Relaxed crystal structures

ZnMnO2 (I-42m), relaxed in r2SCAN+U:
{"group": "I-42m", "cell": {"a": 4.638, "c": 18.652}, "sites": [["Mn", "4c", 0, 0.5, 0], ["Mn", "4e", 0, 0, 0.1283], ["Zn", "4e", 0, 0, 0.3721], ["Zn", "4d", 0, 0.5, 0.25], ["O", "8i", 0.2564, 0.2564, 0.0655], ["O", "8i", 0.2419, 0.2419, 0.3093]]}

Zn3Mn5O8 (P63mc), relaxed in r2SCAN+U:
{"group": "P6_3mc", "cell": {"a": 13.286, "c": 5.343}, "sites": [["Zn", "6c", 0.0804, 0.9196, 0], ["Zn", "6c", 0.5847, 0.4153, 0.0032], ["Mn", "6c", 0.8346, 0.1654, 0.0017], ["Mn", "12d", 0.0831, 0.4159, 0.0016], ["Mn", "2b", "1/3", "2/3", 0.0029], ["O", "6c", 0.0807, 0.9193, 0.3716], ["O", "6c", 0.5832, 0.4168, 0.3729], ["O", "6c", 0.8378, 0.1622, 0.3874], ["O", "12d", 0.087, 0.422, 0.3876], ["O", "2b", "1/3", "2/3", 0.3908]]}

Zn3Mn5O8 (I-43m), relaxed in r2SCAN+U:
{"group": "I-43m", "cell": {"a": 9.334}, "sites": [["Zn", "12e", 0.2448, 0, 0], ["Mn", "12d", 0.25, 0.5, 0], ["Mn", "8c", 0.2502, 0.2502, 0.2502], ["O", "8c", 0.1224, 0.1224, 0.1224], ["O", "24g", 0.3794, 0.3794, 0.1303]]}

Cd3Mn5O8 (I-43m), relaxed in r2SCAN+U:
{"group": "I-43m", "cell": {"a": 9.723}, "sites": [["Cd", "12e", 0.2583, 0, 0], ["Mn", "12d", 0.25, 0.5, 0], ["Mn", "8c", 0.2517, 0.2517, 0.2517], ["O", "8c", 0.1303, 0.1303, 0.1303], ["O", "24g", 0.3671, 0.3671, 0.1157]]}

Mn5Ga2O8 (I-42m), relaxed in r2SCAN+U:
{"group": "I-42m", "cell": {"a": 9.143, "c": 9.632}, "sites": [["Ga", "8f", 0.2422, 0, 0], ["Mn", "4d", 0, 0.5, 0.25], ["Mn", "8g", 0.239, 0, 0.5], ["Mn", "8i", 0.2449, 0.2449, 0.2523], ["O", "8i", 0.1301, 0.1301, 0.1002], ["O", "8i", 0.3599, 0.3599, 0.1197], ["O", "16j", 0.1362, 0.3907, 0.383]]}

Zn3Mn5O8 (I-43m), relaxed in r2SCANh:
{"group": "I-43m", "cell": {"a": 9.288}, "sites": [["Zn", "12e", 0.2453, 0, 0], ["Mn", "12d", 0.25, 0.5, 0], ["Mn", "8c", 0.2501, 0.2501, 0.2501], ["O", "8c", 0.1225, 0.1225, 0.1225], ["O", "24g", 0.3788, 0.3788, 0.1299]]}

Zn3Mn5O8 (Pmc21), relaxed in r2SCAN+U:
{"group": "Pmc2_1", "cell": {"a": 3.287, "b": 23.207, "c": 5.344}, "sites": [["Zn", "2a", 0, 0.0399, 0.0002], ["Mn", "2b", 0.5, 0.1645, 0.0025], ["Mn", "2a", 0, 0.2936, 0.0004], ["Zn", "2b", 0.5, 0.4162, 0], ["Mn", "2a", 0, 0.5411, 0.0008], ["Zn", "2b", 0.5, 0.6635, 0.0001], ["Mn", "2a", 0, 0.7881, 0.0025], ["Mn", "2b", 0.5, 0.9173, 0.0006], ["O", "2a", 0, 0.0394, 0.3702], ["O", "2b", 0.5, 0.167, 0.3859], ["O", "2a", 0, 0.2963, 0.3866], ["O", "2b", 0.5, 0.4158, 0.3701], ["O", "2a", 0, 0.5437, 0.3868], ["O", "2b", 0.5, 0.6631, 0.37], ["O", "2a", 0, 0.7906, 0.3859], ["O", "2b", 0.5, 0.92, 0.3867]]}
